Relaxed structures from a DFT study of a free-standing (111) film of 5 cation layers cut from polar orthorhombic (Pca21) ZrO2; polar axis c, 1×2 cell, with 1 × (O²⁻ added on the positive face and O²⁻ taken off on the negative face) per 92 Å² cell

They can include metastable forms, forms that only their symmetry keeps from distorting, and reference structures, such as a clean host or a free molecule. Many lattices were held, and may come from another functional. Learned potentials proposed many of the starting structures, and made any amorphous part.

A film (80 O and 40 Zr atoms), relaxed in r2SCAN+rVV10:
120
Lattice="7.1749 0 0 7.1432 12.7555 0 0 0 28.1" pbc="T T F"
O 8.902 5.155 7.011
O 12.406 11.736 7.054
O 3.504 2.316 7.202
O 4.575 6.505 7.153
O 8.45 12.492 7.191
O 7.115 9.059 7.303
O 7.295 2.38 7.748
O 10.653 8.996 7.732
O 5.429 3.896 7.813
Zr 6.993 11.285 7.891
Zr 1.905 1.452 8.044
Zr 3.578 4.972 7.98
Zr 5.248 1.836 8.13
Zr 5.422 8.003 8.056
Zr 7.479 4.522 8.174
Zr 8.748 8.279 8.349
Zr 10.964 10.99 8.319
O 7.082 6.685 8.631
O 3.614 0.273 8.824
O 8.858 10.446 8.904
O 12.691 10.1 9.04
O 9.236 3.721 9.119
O 6.513 0.104 9.228
O 9.758 6.698 9.251
O 4.56 5.218 9.777
O 4.674 2.236 10.037
O 1.635 1.356 10.133
O 5.176 7.793 10.109
O 8.002 8.53 10.221
O 7.162 4.587 10.341
O 10.844 11.034 10.466
Zr 7.001 6.756 10.832
Zr 3.509 0.457 10.919
Zr 8.826 3.348 11.137
Zr 5.303 3.842 11.137
Zr 10.708 6.536 11.102
Zr 12.475 9.701 11.133
Zr 8.982 10.138 11.085
Zr 7.188 0.271 11.17
O 6.965 10.925 11.224
O 6.992 2.298 11.736
O 3.204 4.539 11.687
O 10.526 8.68 11.665
O 9.056 12.165 11.856
O 5.192 0.206 11.984
O 5.549 5.813 12.017
O 8.657 6.55 11.971
O 2.861 1.996 12.273
O 6.379 8.382 12.315
O 11.796 10.459 13.04
O 8.079 4.094 13.092
O 8.746 9.832 13.138
O 5.158 3.433 13.16
O 10.816 6.692 13.427
O 7.253 0.265 13.457
Zr 10.621 8.818 13.842
Zr 7.031 2.46 13.901
Zr 8.956 5.732 13.927
Zr 12.531 12.106 13.986
Zr 5.242 5.401 14.086
Zr 8.825 11.767 14.087
O 3.383 0.119 14.164
Zr 3.554 2.257 14.184
Zr 7.15 8.619 14.173
O 6.938 6.522 14.285
O 3.334 4.319 14.692
O 6.943 10.692 14.716
O 5.424 1.433 14.846
O 9.03 7.812 14.826
O 1.555 2.154 14.982
O 5.135 8.57 14.967
O 10.036 10.419 15.233
O 6.371 4.017 15.282
O 4.635 6.054 16.038
O 8.258 12.432 16.044
O 8.711 5.48 16.08
O 12.348 11.872 16.112
O 3.584 2.264 16.44
O 7.232 8.676 16.444
Zr 3.392 4.487 16.804
Zr 7.026 10.856 16.838
Zr 5.344 7.748 16.922
Zr 5.24 1.046 17.041
Zr 1.744 1.361 17.024
Zr 8.808 7.386 17.044
Zr 7.067 4.334 17.144
O 10.512 8.516 17.12
Zr 10.744 10.64 17.113
O 6.958 2.153 17.152
O 6.911 6.371 17.701
O 10.485 12.674 17.68
O 12.599 9.862 17.8
O 8.96 3.543 17.866
O 5.028 4.032 17.92
O 8.74 10.454 17.939
O 10.088 6.036 18.168
O 13.752 12.469 18.193
O 4.741 1.589 18.971
O 5.095 7.59 18.98
O 8.395 7.956 19.122
O 1.692 1.279 19.179
O 7.003 4.38 19.353
O 10.811 10.734 19.405
Zr 3.475 0.034 19.803
Zr 5.198 3.366 19.905
Zr 6.884 6.515 19.904
Zr 8.906 9.876 19.891
Zr 8.612 3.221 19.95
Zr 5.243 9.33 20.007
Zr 7.029 0.022 20.116
Zr 10.435 6.59 20.068
O 6.929 10.514 20.126
O 4.918 5.458 20.498
O 3.298 3.144 20.647
O 6.91 2.186 20.673
O 8.753 5.648 20.651
O 10.474 8.575 20.735
O 8.903 11.96 20.703
O 12.312 12.543 20.86
O 6.366 8.022 21.089

A film (80 O and 40 Zr atoms), relaxed in r2SCAN+rVV10:
120
Lattice="7.1749 0 0 7.1432 12.7555 0 0 0 28.2" pbc="T T F"
O 5.513 4.623 6.989
O 1.012 0.01 7.3
O 8.756 5.613 7.29
O 7.016 9.195 7.395
O 12.29 12.113 7.389
O 3.63 2.422 7.452
O 3.968 6.822 7.525
Zr 3.661 4.795 7.929
O 10.433 9.152 7.975
O 6.953 2.484 8.113
Zr 7.053 11.246 8.064
Zr 1.823 1.646 8.239
Zr 7.04 4.658 8.19
Zr 9.032 7.501 8.189
Zr 5.392 8.162 8.216
Zr 5.209 1.325 8.266
Zr 10.828 11.052 8.546
O 6.936 6.748 8.719
O 3.376 0.312 8.997
O 9.196 3.663 9.036
O 12.613 10.108 9.153
O 8.714 10.962 9.227
O 4.948 4.789 9.447
O 6.399 0.01 9.504
O 9.729 6.396 9.648
O 8.201 8.465 10.115
O 4.681 2.094 10.184
O 5.142 7.781 10.241
O 1.557 1.42 10.278
O 7.243 4.645 10.467
O 10.821 11.017 10.644
Zr 7.111 6.82 10.929
Zr 3.464 0.491 11.116
Zr 8.841 3.411 11.137
Zr 8.898 10.069 11.133
Zr 5.376 3.746 11.181
Zr 7.18 0.262 11.346
Zr 12.437 9.716 11.283
Zr 10.779 6.582 11.364
O 6.929 10.882 11.42
O 3.331 4.51 11.545
O 6.985 2.327 11.851
O 10.548 8.666 11.863
O 5.533 5.805 12.032
O 9.021 12.182 12.014
O 5.167 0.198 12.16
O 8.701 6.585 12.167
O 2.833 2.038 12.4
O 6.48 8.378 12.362
O 8.156 4.105 13.172
O 11.822 10.443 13.196
O 5.164 3.446 13.264
O 8.751 9.842 13.256
O 7.246 0.289 13.602
O 10.826 6.66 13.579
Zr 7.05 2.486 14.002
Zr 10.605 8.845 14.003
Zr 8.929 5.733 14.091
Zr 12.528 12.121 14.125
Zr 5.257 5.387 14.176
Zr 8.822 11.771 14.189
O 3.38 0.135 14.293
Zr 3.558 2.271 14.3
Zr 7.16 8.638 14.277
O 6.93 6.531 14.372
O 3.343 4.326 14.812
O 6.952 10.701 14.845
O 5.434 1.46 14.975
O 9.019 7.827 14.96
O 1.558 2.175 15.11
O 5.153 8.558 15.069
O 6.422 4.039 15.378
O 10.046 10.442 15.358
O 8.717 5.504 16.221
O 4.675 6.042 16.151
O 12.354 11.888 16.247
O 8.261 12.446 16.17
O 3.588 2.28 16.566
O 7.232 8.685 16.565
Zr 3.405 4.5 16.925
Zr 5.353 7.75 17.036
Zr 7.038 10.872 16.965
Zr 1.746 1.375 17.14
Zr 5.245 1.067 17.161
Zr 8.813 7.411 17.183
O 10.528 8.528 17.218
Zr 10.756 10.659 17.244
O 6.962 2.175 17.284
Zr 7.071 4.347 17.27
O 6.92 6.385 17.833
O 10.49 12.691 17.805
O 12.606 9.876 17.923
O 8.966 3.567 17.992
O 5.038 4.041 18.038
O 8.751 10.456 18.062
O 10.114 6.059 18.285
O 13.763 12.487 18.318
O 4.748 1.606 19.095
O 5.104 7.608 19.1
O 8.412 7.97 19.249
O 1.7 1.297 19.303
O 7.007 4.393 19.479
O 10.819 10.75 19.529
Zr 3.482 0.054 19.925
Zr 5.207 3.377 20.03
Zr 6.887 6.527 20.029
Zr 8.916 9.893 20.021
Zr 8.62 3.238 20.072
Zr 5.252 9.346 20.127
Zr 7.037 0.04 20.239
Zr 10.445 6.607 20.189
O 6.939 10.529 20.249
O 4.928 5.475 20.618
O 6.916 2.201 20.798
O 3.307 3.161 20.77
O 8.764 5.66 20.764
O 8.911 11.975 20.826
O 10.485 8.592 20.86
O 12.319 12.559 20.981
O 6.375 8.038 21.211

A film (80 O and 40 Zr atoms), relaxed in r2SCAN+rVV10:
120
Lattice="7.1749 0 0 7.1432 12.7555 0 0 0 28.3" pbc="T T F"
O 8.237 3.399 7.003
O 4.673 6.384 7.317
O 0.836 0.165 7.438
O 8.869 5.966 7.433
O 12.281 12.073 7.443
O 7.131 8.909 7.566
O 3.715 2.649 7.653
O 10.554 8.96 7.985
Zr 1.672 1.892 8.149
Zr 3.464 4.932 8.102
Zr 7.009 11.363 8.226
Zr 8.779 7.789 8.328
Zr 5.403 7.971 8.28
Zr 5.105 1.368 8.428
Zr 7.345 4.562 8.43
Zr 10.871 10.993 8.575
O 6.734 2.54 8.74
O 3.365 0.263 9.023
O 6.994 6.639 8.98
O 12.634 10.082 9.184
O 8.765 10.809 9.158
O 9.151 3.856 9.296
O 5.102 4.606 9.281
O 10.089 6.512 9.535
O 13.487 12.708 9.63
O 1.552 1.454 10.335
O 5.191 7.8 10.349
O 8.241 8.422 10.288
O 4.542 2.062 10.351
O 7.262 4.656 10.679
O 10.817 11 10.686
Zr 3.424 0.469 11.139
Zr 7.059 6.796 11.107
Zr 5.38 3.738 11.168
Zr 8.927 10.087 11.23
Zr 8.849 3.369 11.334
Zr 12.453 9.724 11.334
Zr 7.176 0.295 11.44
Zr 10.764 6.611 11.421
O 6.961 10.864 11.44
O 3.368 4.516 11.535
O 10.553 8.679 11.943
O 6.953 2.319 11.961
O 5.474 5.797 12.087
O 9.005 12.167 12.08
O 5.145 0.165 12.232
O 8.744 6.548 12.219
O 2.79 2 12.527
O 6.456 8.392 12.48
O 5.149 3.447 13.324
O 8.186 4.087 13.297
O 8.749 9.84 13.333
O 11.823 10.436 13.269
O 7.237 0.28 13.678
O 10.829 6.668 13.687
Zr 7.026 2.483 14.102
Zr 10.613 8.844 14.084
Zr 5.238 5.367 14.248
Zr 8.939 5.746 14.189
Zr 12.509 12.117 14.191
Zr 8.814 11.77 14.281
O 3.37 0.124 14.397
Zr 3.552 2.266 14.389
O 6.928 6.515 14.405
Zr 7.153 8.641 14.378
O 3.339 4.323 14.902
O 6.948 10.697 14.929
O 9.009 7.826 15.043
O 5.424 1.452 15.062
O 1.542 2.166 15.209
O 5.148 8.561 15.168
O 10.036 10.43 15.441
O 6.401 4.034 15.465
O 4.678 6.031 16.237
O 8.706 5.503 16.307
O 12.345 11.877 16.33
O 8.251 12.437 16.255
O 3.581 2.276 16.656
O 7.222 8.674 16.655
Zr 3.399 4.494 17.015
Zr 7.025 10.866 17.049
Zr 5.34 7.739 17.126
Zr 5.235 1.055 17.245
Zr 1.735 1.37 17.223
Zr 8.805 7.407 17.275
O 10.519 8.521 17.307
Zr 10.75 10.654 17.327
O 6.949 2.169 17.371
Zr 7.059 4.34 17.356
O 6.913 6.377 17.924
O 10.481 12.684 17.89
O 12.598 9.869 18.012
O 8.956 3.563 18.077
O 5.029 4.036 18.128
O 8.742 10.448 18.145
O 10.109 6.053 18.372
O 13.755 12.48 18.402
O 4.74 1.597 19.181
O 5.095 7.6 19.189
O 8.405 7.962 19.337
O 1.691 1.292 19.39
O 6.998 4.385 19.565
O 10.81 10.745 19.612
Zr 3.473 0.048 20.01
Zr 5.199 3.368 20.117
Zr 6.876 6.518 20.117
Zr 8.908 9.888 20.104
Zr 8.612 3.232 20.159
Zr 5.244 9.341 20.214
Zr 7.028 0.034 20.324
Zr 10.437 6.601 20.277
O 6.931 10.523 20.334
O 4.92 5.469 20.707
O 6.908 2.194 20.885
O 3.299 3.154 20.857
O 8.756 5.652 20.85
O 10.477 8.586 20.946
O 8.903 11.969 20.91
O 12.31 12.55 21.065
O 6.368 8.032 21.297
